Relaxed surfaces of Hf5Si3N (P63/mcm)

Miller indices refer to the conventional cell with roughly a = 7.8 Å, c = 5.5 Å. A slab's termination, or an adsorbate's site, needn't be the most stable one. Unless it was free, the lattice is the bulk crystal's, which may come from another functional.

A (11-22) slab (50 Hf, 10 N and 30 Si atoms), relaxed in r2SCAN:
90
Lattice="9.5581 0 0 0 13.5082 0 0 0 25.4167" pbc="T T F"
Si 0.376 0 7.67
Si 8.871 4.074 7.849
Si 8.871 9.435 7.849
Hf 4.96 1.574 7.932
Hf 4.96 11.934 7.932
N 6.372 0 8.147
Hf 1.351 2.413 8.136
Hf 6.239 4.507 8.085
Hf 6.239 9.002 8.085
Hf 1.351 11.095 8.136
Si 3.642 3.993 8.343
Hf 9.055 6.754 8.27
Si 3.642 9.515 8.343
N 1.523 6.754 8.44
Hf 3.697 6.754 8.441
Si 2.751 0 8.514
Hf 7.936 1.567 8.846
Hf 7.936 11.941 8.846
Si 6.451 6.754 9.535
Hf 1.628 5.116 9.888
Hf 1.628 8.392 9.888
Si 5.89 2.717 10.237
Si 5.89 10.792 10.237
Hf 3.169 2.136 10.383
Hf 7.93 4.526 10.427
Hf 7.93 8.982 10.427
Hf 3.169 11.373 10.383
Hf 5.719 0 10.52
N 7.952 0 10.463
N 3.22 6.754 10.477
Hf 0.705 0 10.562
Si 0.486 2.718 10.68
Si 0.486 10.79 10.68
Hf 4.771 5.15 11.082
Hf 4.771 8.358 11.082
Si 9.343 6.754 11.163
Si 3.367 0 12.033
Hf 8.013 1.604 12.134
Hf 8.013 11.904 12.134
Si 2.689 4.015 12.45
Si 2.689 9.493 12.45
Hf 2.482 6.754 12.624
N 0 0 12.708
Hf 4.779 2.245 12.708
Hf 0 4.498 12.708
N 4.779 6.754 12.708
Hf 0 9.01 12.708
Hf 4.779 11.264 12.708
Hf 7.076 6.754 12.793
Si 6.869 4.015 12.967
Si 6.869 9.493 12.967
Hf 1.545 1.604 13.283
Hf 1.545 11.904 13.283
Si 6.191 0 13.384
Hf 4.788 5.15 14.335
Si 0.215 6.754 14.253
Hf 4.788 8.358 14.335
Si 9.072 2.718 14.737
Si 9.072 10.79 14.737
Hf 3.839 0 14.897
Hf 8.853 0 14.855
N 6.338 6.754 14.939
N 1.606 0 14.954
Hf 6.389 2.136 15.034
Hf 1.628 4.526 14.99
Hf 1.628 8.982 14.99
Hf 6.389 11.373 15.034
Si 3.668 2.717 15.18
Si 3.668 10.792 15.18
Hf 7.93 5.116 15.529
Hf 7.93 8.392 15.529
Si 3.107 6.754 15.882
Hf 1.622 1.567 16.571
Hf 1.622 11.941 16.571
Si 6.807 0 16.903
Hf 5.861 6.754 16.976
N 8.035 6.754 16.977
Si 5.916 3.993 17.074
Hf 0.503 6.754 17.147
Si 5.916 9.515 17.074
N 3.186 0 17.27
Hf 8.207 2.413 17.281
Hf 3.319 4.507 17.332
Hf 3.319 9.002 17.332
Hf 8.207 11.095 17.281
Hf 4.598 1.574 17.485
Hf 4.598 11.934 17.485
Si 0.687 4.074 17.568
Si 0.687 9.435 17.568
Si 9.182 0 17.746

A (21-31) slab (50 Hf, 10 N and 30 Si atoms), relaxed in r2SCAN with the first 31 atoms held:
90
Lattice="9.5581 0 0 3.2072 13.1404 0 0 0 26.2276" pbc="T T F"
Hf 5.49 3.925 11.01
Hf 6.339 7.13 11.079
Si 8.477 9.325 11.056
Si 5.295 11.917 11.116
Hf 11.168 8.892 11.362
Hf 3.144 1.629 11.487
Hf 6.376 0.777 11.749
Si 8.169 5.201 11.775
N 4.792 5.801 12.135
Si 10.973 6.401 12.495
Hf 3.207 10.826 12.521
Hf 6.439 9.974 12.783
Hf 7.974 2.71 12.907
Si 1.107 2.278 13.214
Hf 3.245 4.473 13.191
Si 7.496 12.826 13.154
Hf 4.093 7.678 13.259
N 6.389 7.735 13.294
Hf 8.685 7.792 13.328
Si 8.464 0.052 13.373
Si 5.282 2.644 13.433
Hf 9.533 10.998 13.396
Hf 4.804 12.76 13.68
Hf 6.339 5.497 13.805
Hf 9.571 4.644 14.066
Si 11.363 9.069 14.093
N 7.986 9.669 14.452
Hf 3.195 1.553 14.839
Si 4.609 10.269 14.812
Hf 6.426 0.701 15.1
Hf 1.61 6.578 15.225
N 11.114 11.201 7.87
Hf 6.329 2.809 7.99
Si 7.844 12.008 7.986
Hf 9.617 2.269 8.34
Hf 4.913 7.699 8.276
Si 10.541 4.912 8.498
Si 7.591 7.833 8.528
Si 5.107 5.103 8.56
Hf 9.699 9.991 8.634
Hf 10.602 13.04 8.594
N 0.072 0.108 8.673
Hf 2.256 0.077 8.816
Hf 3.106 3.277 8.937
Hf 7.827 5.092 8.944
Si 2.313 8.139 8.856
Hf 3.193 10.938 9.076
Si 4.843 1.1 9.295
Hf 6.341 10.079 9.289
N 1.59 1.942 9.888
Hf 9.615 6.941 10.089
Si 7.824 2.596 10.22
Hf 3.264 6.108 10.461
Si 4.267 8.879 10.726
Hf 7.981 11.931 10.665
Hf 9.628 0.628 10.947
Si 10.721 11.585 10.91
N 3.191 3.828 11.004
Hf 10.439 3.837 11.007
Si 7.497 3.569 15.505
Hf 6.441 8.316 15.492
Hf 7.261 11.519 15.518
Hf 9.496 1.705 15.631
Si 4.37 6.237 15.585
N 9.591 11.645 15.588
Hf 11.897 11.638 15.585
Si 2.045 3.893 15.73
Hf 4.795 3.567 15.905
Si 8.509 6.581 15.872
Hf 9.512 9.342 16.147
Si 4.95 12.894 16.368
Hf 3.114 8.544 16.508
N 7.997 0.421 16.717
Si 4.727 1.24 17.274
Hf 6.437 5.361 17.339
Hf 9.512 4.464 17.379
Hf 4.934 10.384 17.634
Hf 9.66 12.197 17.651
Hf 7.299 2.249 17.81
Hf 3.106 5.483 17.839
Si 10.415 7.181 17.774
Hf 2.199 2.327 17.878
N 9.546 2.309 17.987
Si 5.12 7.588 18.006
Si 7.652 10.373 18.01
Si 11.791 10.582 18.108
Hf 9.502 0.072 18.261
Hf 7.812 7.777 18.306
Si 4.787 3.458 18.61
Hf 6.434 12.676 18.582

A (10-10) slab (20 Hf, 4 N and 12 Si atoms), relaxed in r2SCAN:
36
Lattice="5.5257 0 0 0 7.799 0 0 0 27.2273" pbc="T T F"
Si 4.144 1.603 7.519
Si 1.381 6.196 7.519
Hf 0 3.899 7.972
Hf 2.763 3.899 7.972
Hf 1.381 0.891 8.649
Hf 4.144 6.908 8.649
N 0 0 10.236
N 2.763 0 10.236
Si 1.381 3.157 10.212
Si 4.144 4.642 10.212
Hf 4.144 1.826 10.258
Hf 1.381 5.973 10.258
Hf 1.381 0.929 11.839
Hf 4.144 6.87 11.839
Hf 0 3.899 12.471
Hf 2.763 3.899 12.471
Si 4.144 1.579 12.977
Si 1.381 6.22 12.977
Si 1.381 2.321 14.25
Si 4.144 5.478 14.25
Hf 0 0 14.757
Hf 2.763 0 14.757
Hf 4.144 2.971 15.389
Hf 1.381 4.828 15.389
Si 4.144 0.743 17.016
Hf 1.381 2.073 16.969
N 0 3.899 16.992
N 2.763 3.899 16.992
Hf 4.144 5.726 16.969
Si 1.381 7.056 17.016
Hf 4.144 3.009 18.579
Hf 1.381 4.79 18.579
Hf 0 0 19.255
Hf 2.763 0 19.255
Si 1.381 2.296 19.708
Si 4.144 5.503 19.708

A (10-11) slab (60 Hf, 12 N and 36 Si atoms), relaxed in r2SCAN:
108
Lattice="9.5581 0 0 3.1945 14.2408 0 0 0 27.9566" pbc="T T F"
N 3.353 5.527 7.64
Hf 1.788 4.224 7.745
Hf 4.575 7.234 7.888
Hf 7.852 3.696 8.181
Hf 4.592 10.682 8.213
Si 9.425 5.964 8.316
Si 2.583 8.902 8.491
Si 6.264 13.052 8.46
Hf 3.137 1.433 8.741
Si 5.907 1.89 8.654
Si 6.575 8.93 8.665
Hf 4.747 4.357 8.812
Hf 11.259 11.51 8.943
Si 0.495 2.047 8.976
Hf 9.261 8.626 8.978
Hf 2.406 6.41 9.737
N 11.137 13.464 9.656
N 4.704 6.405 9.798
Hf 7.082 6.44 9.826
Hf 3.868 13.57 9.813
Hf 8.908 13.576 9.757
Si 2.609 3.694 10.327
Hf 6.499 11.184 10.277
Hf 9.447 4.258 10.474
Si 9.186 10.918 10.484
Hf 7.993 1.28 10.636
Si 6.765 3.831 10.675
Si 3.75 11.025 10.816
Hf 4.833 8.439 10.855
Si 6.447 13.934 10.918
Hf 4.682 2.061 11.132
Si 9.666 6.913 11.143
Hf 11.171 9.223 11.099
N 9.516 0.011 11.804
Hf 4.824 5.419 11.824
N 6.38 7.133 11.848
Hf 1.542 1.675 11.895
Hf 11.243 12.517 11.861
Hf 7.948 8.815 11.973
Si 6.221 0.239 12.486
Hf 1.614 4.984 12.537
Si 2.984 7.331 12.519
Hf 7.925 12.162 12.523
Hf 7.927 5.812 12.928
Si 5.877 10.348 12.872
Hf 4.765 12.899 12.888
Si 9.123 3.265 12.989
Hf 6.42 2.857 13.203
Hf 3.189 9.961 13.282
Si 10.018 10.481 13.28
Si 3.705 3.378 13.356
N 1.622 0.691 13.923
Hf 8.851 0.686 13.878
Hf 5.673 7.814 13.928
Hf 3.898 0.733 14.028
N 7.948 7.856 14.034
Hf 10.278 7.862 14.078
Si 5.866 5.17 14.6
Si 12.305 12.308 14.677
Hf 9.577 12.828 14.675
Hf 3.151 5.691 14.754
Hf 1.644 2.736 15.029
Si 10.006 5.283 14.968
Hf 8.001 9.89 15.069
Si 6.889 12.44 15.085
Si 6.587 1.217 15.437
Hf 7.956 3.564 15.42
Hf 4.84 10.626 15.433
Si 3.35 8.309 15.47
Hf 4.817 13.974 15.984
N 3.191 1.415 16.109
Hf 4.747 3.129 16.132
Hf 8.029 6.873 16.061
Hf 11.081 10.272 16.096
N 9.613 8.537 16.153
Si 9.463 1.634 16.814
Hf 4.889 6.486 16.825
Hf 11.152 13.566 16.858
Si 6.318 8.855 17.039
Hf 4.738 0.109 17.101
Si 9.015 11.763 17.141
Si 2.806 4.716 17.282
Hf 11.135 7.268 17.32
Hf 9.682 4.29 17.483
Si 3.579 11.871 17.473
Si 6.962 4.854 17.629
Hf 6.267 11.605 17.679
Hf 2.489 2.107 18.131
Hf 8.898 9.219 18.144
N 4.867 2.143 18.159
Hf 7.165 2.138 18.22
Hf 3.858 9.212 18.199
N 11.186 9.325 18.3
Si 9.076 6.501 18.98
Hf 11.065 11.279 19.014
Hf 3.504 14.163 18.978
Hf 4.824 4.191 19.144
Hf 6.433 7.115 19.216
Si 3.664 6.658 19.303
Si 6.19 13.859 19.292
Si 6.501 9.737 19.497
Si 10.182 13.886 19.466
Si 9.704 2.583 19.641
Hf 8.173 12.107 19.744
Hf 1.719 4.852 19.775
Hf 4.996 1.314 20.069
Hf 7.783 4.324 20.212
N 6.218 3.021 20.317

A (21-32) slab (60 Hf, 12 N and 36 Si atoms), relaxed in r2SCAN:
108
Lattice="9.5581 0 0 3.1691 16.2415 0 0 0 25.6248" pbc="T T F"
Hf 7.982 4.911 7.459
Si 7.861 7.712 7.609
Hf 9.908 13.015 7.566
Si 5.142 4.628 7.815
Hf 9.763 9.567 7.924
Hf 3.034 14.174 7.914
Si 1.006 4.69 8.014
N 9.497 0.1 8.055
Si 2.352 11.416 8.052
Hf 2.074 0.097 8.327
Hf 7.272 0.065 8.349
Si 7.795 11.591 8.286
N 1.644 8.066 8.377
Hf 3.19 3.018 8.564
Hf 3.069 6.554 8.64
Hf 9.447 2.26 8.719
Hf 5.102 11.382 8.673
Si 4.934 8.663 8.855
Si 4.651 0.783 9.173
Hf 6.418 6.328 9.327
Hf 7.861 14.221 9.26
Hf 9.651 7.066 9.509
Si 5.133 13.979 9.548
Hf 6.391 2.909 9.63
Si 10.56 14.158 9.918
N 7.962 1.224 10.029
Hf 2.365 9.359 9.976
Hf 7.273 9.432 10.027
N 9.608 9.406 10.029
Si 8.488 4.604 10.113
Si 4.385 4.797 10.337
Hf 9.498 11.638 10.537
Hf 3.133 12.452 10.543
Hf 12.634 15.858 10.538
Si 1.743 1.662 10.576
Hf 1.682 4.386 10.652
Si 4.701 10.181 11.156
Hf 6.42 15.655 11.235
Hf 4.737 7.427 11.27
Hf 6.366 0.261 11.407
Si 2.049 6.995 11.431
Hf 6.402 12.28 11.488
Si 7.447 7.247 11.707
Hf 8.639 2.474 11.833
N 6.345 2.478 11.865
Hf 4.048 2.553 11.935
N 7.962 10.64 11.863
Si 8.493 13.988 11.959
Hf 9.505 8.974 12.225
Si 4.337 14.214 12.331
Hf 6.297 4.722 12.375
Si 11.335 11.011 12.439
Hf 9.493 5.577 12.491
Hf 11.164 13.747 12.53
Hf 1.55 0.632 13.094
Hf 3.221 8.802 13.134
Si 1.379 3.367 13.185
Hf 6.418 9.657 13.25
Si 8.377 0.165 13.294
Hf 3.209 5.405 13.4
Si 4.222 0.391 13.666
Hf 8.666 11.826 13.69
N 4.753 3.739 13.762
Hf 4.076 11.905 13.792
N 6.369 11.901 13.76
Si 5.268 7.132 13.918
Hf 6.313 2.099 14.137
Si 10.666 7.384 14.194
Hf 6.348 14.118 14.218
Hf 7.977 6.952 14.355
Hf 9.463 14.965 14.39
Si 8.013 4.198 14.469
Hf 11.033 9.993 14.972
Si 10.972 12.717 15.049
Hf 9.582 1.927 15.081
Hf 3.217 2.741 15.087
Hf 3.25 14.762 15.087
Si 8.329 9.582 15.288
Si 4.226 9.775 15.512
Hf 5.442 4.947 15.598
N 3.106 4.973 15.595
Hf 10.349 5.02 15.649
N 4.752 13.155 15.596
Si 2.154 0.221 15.707
Hf 6.323 11.47 15.995
Si 7.582 0.4 16.077
Hf 3.064 7.313 16.115
Hf 6.297 8.051 16.298
Hf 4.853 0.158 16.365
Si 8.064 13.596 16.452
Si 7.78 5.716 16.77
Hf 3.267 12.119 16.906
Hf 7.613 2.997 16.952
Hf 9.646 7.825 16.984
Hf 9.525 11.361 17.061
N 1.512 6.313 17.248
Si 4.92 2.788 17.339
Hf 5.442 14.314 17.276
Hf 10.641 14.282 17.298
Si 0.804 2.963 17.573
Si 2.15 9.689 17.611
N 3.217 14.279 17.57
Hf 0.122 0.205 17.71
Hf 2.952 4.812 17.701
Si 7.572 9.751 17.81
Si 4.853 6.666 18.016
Hf 2.806 1.364 18.059
Hf 4.733 9.468 18.166

A (11-21) slab (40 Hf, 8 N and 24 Si atoms), relaxed in r2SCAN with the first 28 atoms held:
72
Lattice="9.5581 0 0 0.0127 9.5581 0 0 0 27.442" pbc="T T F"
Si 8.464 4.585 11.373
Si 4.597 8.458 11.373
Hf 6.426 6.418 11.581
Hf 9.521 7.263 12.424
Hf 7.275 9.511 12.424
N 0 0 12.471
Hf 2.296 0.047 12.518
Hf 0.05 2.295 12.518
Hf 6.376 3.186 12.471
Hf 3.195 6.372 12.471
Hf 3.144 3.14 13.362
Si 4.974 1.1 13.57
Si 1.107 4.973 13.57
Si 5.282 5.275 13.872
N 1.597 1.595 14.064
Hf 7.974 4.781 14.064
Hf 4.792 7.967 14.064
Si 7.483 7.473 14.257
Si 7.778 2.09 14.559
Si 2.101 7.776 14.559
Hf 0.05 0.05 14.767
Hf 3.144 0.895 15.61
Hf 0.899 3.143 15.61
Hf 6.376 0.004 15.657
N 3.195 3.19 15.657
Hf 5.49 3.237 15.704
Hf 3.245 5.486 15.704
Hf 0.013 6.376 15.657
Si 8.322 8.311 7.491
Hf 7.963 1.266 7.584
Hf 1.276 7.961 7.584
Si 1.197 1.195 7.945
N 4.663 4.657 8.029
Si 5.412 1.416 8.295
Si 1.424 5.41 8.295
Hf 3.281 3.277 8.492
Hf 6.314 4.146 9.132
Hf 4.154 6.308 9.132
Hf 9.457 3.213 9.167
Hf 3.225 9.453 9.167
N 6.375 6.366 9.355
Hf 8.617 6.432 9.384
Hf 6.443 8.608 9.384
Si 7.355 1.704 10.238
Si 1.714 7.353 10.238
Hf 9.512 9.499 10.186
Si 1.954 1.952 10.525
Hf 4.676 1.606 10.9
Hf 1.613 4.674 10.9
N 7.972 7.961 10.898
Si 4.334 4.328 11.097
Hf 6.316 6.307 16.494
Si 8.174 4.315 16.819
Si 4.325 8.168 16.819
Si 8.441 8.429 17.084
Hf 8.07 1.608 17.205
N 4.805 4.798 17.231
Hf 1.619 8.068 17.205
Si 1.24 1.238 17.559
Hf 3.242 3.238 17.816
Si 5.368 1.469 17.897
Si 1.476 5.366 17.897
Hf 6.34 4.094 18.716
Hf 4.103 6.334 18.716
Hf 8.589 6.387 18.809
Hf 6.398 8.58 18.809
N 6.365 6.357 18.941
Hf 3.274 0.082 18.961
Hf 0.086 3.274 18.961
Hf 9.46 9.448 19.498
Si 7.537 1.735 19.854
Si 1.745 7.535 19.854

A (10-11) slab (60 Hf, 12 N and 36 Si atoms), relaxed in r2SCAN:
108
Lattice="7.799 0 0 0 17.4529 0 0 0 27.8303" pbc="T T F"
Si 4.752 14.627 7.509
Hf 7.621 3.208 7.844
Hf 4.141 12.051 7.814
Si 6.269 1.049 7.859
Hf 2.03 14.98 7.899
Si 2.326 10.177 8.121
N 0.162 15.601 8.583
Hf 2.958 5.133 8.711
N 3.67 7.029 8.723
Hf 6.911 13.715 8.721
Hf 0.831 0.298 8.814
Hf 4.645 8.954 8.828
Hf 3.988 1.707 9.027
Si 1.624 12.495 8.953
Hf 7.663 10.336 9.135
Si 5.433 4.09 9.166
Si 7.015 7.83 9.609
Hf 5.965 16.506 9.59
Si 3.175 16.644 9.691
Si 1.592 2.871 9.809
Hf 1.989 7.949 9.775
Hf 0.044 5.188 9.924
Hf 3.841 13.888 10.018
Si 5.492 11.673 10.052
Hf 4.829 6.592 10.683
N 7.785 17.417 10.697
Hf 6.879 2.129 10.756
N 3.902 8.748 10.793
Hf 0.976 15.348 10.789
Hf 2.982 10.892 10.872
Hf 3.855 3.468 11.346
Si 6.237 14.437 11.35
Si 2.308 5.753 11.398
Hf 0.06 12.211 11.362
Si 4.637 0.844 11.643
Hf 1.855 0.902 11.795
Si 0.722 9.606 11.756
Hf 5.729 9.627 11.837
Si 6.228 4.702 12.118
Hf 7.784 6.977 12.127
Hf 3.914 15.695 12.147
Si 2.333 13.468 12.26
N 0.009 1.734 12.813
Hf 2.969 8.38 12.821
Hf 6.874 17.096 12.759
Hf 0.912 3.847 12.898
N 3.884 10.485 12.899
Hf 4.83 12.596 12.939
Hf 3.907 5.229 13.549
Si 5.476 7.486 13.517
Si 1.585 16.204 13.501
Hf 7.794 13.94 13.581
Si 3.155 2.635 13.914
Hf 5.959 2.62 13.871
Si 7.054 11.34 13.916
Hf 2.059 11.355 13.959
Hf 3.894 0.035 14.25
Si 1.576 6.489 14.313
Hf 0.007 8.746 14.281
Si 5.485 15.224 14.329
Hf 0.93 1.378 14.891
N 7.783 3.49 14.932
Hf 4.811 10.128 14.933
Hf 6.868 5.595 15.009
N 3.908 12.241 15.018
Hf 2.974 14.332 15.071
Si 6.233 0.507 15.57
Hf 3.884 6.998 15.704
Si 2.329 9.273 15.712
Hf 0.014 15.733 15.683
Hf 1.83 4.348 15.993
Hf 5.754 13.073 16.035
Si 4.622 4.369 16.075
Si 0.738 13.131 16.187
Si 6.207 8.222 16.432
Hf 3.96 1.764 16.468
Hf 7.755 10.507 16.484
Si 2.338 16.991 16.481
Hf 6.882 3.083 16.958
N 0.002 5.227 17.038
Hf 4.875 16.08 17.041
Hf 0.929 7.383 17.147
Hf 2.98 11.846 17.074
N 3.885 14.011 17.133
Hf 7.741 0.087 17.812
Si 1.592 2.302 17.778
Hf 3.944 8.787 17.906
Si 5.491 11.104 18.021
Hf 5.889 6.026 18.056
Si 7.074 14.783 18.14
Si 3.115 6.145 18.221
Hf 2.066 14.922 18.24
Hf 3.764 3.639 18.696
Si 1.534 9.885 18.664
Hf 0.088 12.268 18.804
Si 5.523 1.48 18.877
Hf 0.745 5.021 19.003
Hf 4.73 13.677 19.017
Hf 3.012 0.259 19.109
N 7.569 6.946 19.107
Hf 6.857 8.842 19.119
N 4.061 15.827 19.248
Si 6.226 3.798 19.71
Hf 5.929 16.448 19.931
Hf 0.241 1.924 20.016
Hf 3.722 10.767 19.986
Si 2.37 12.926 19.971
Si 0.852 16.801 20.322
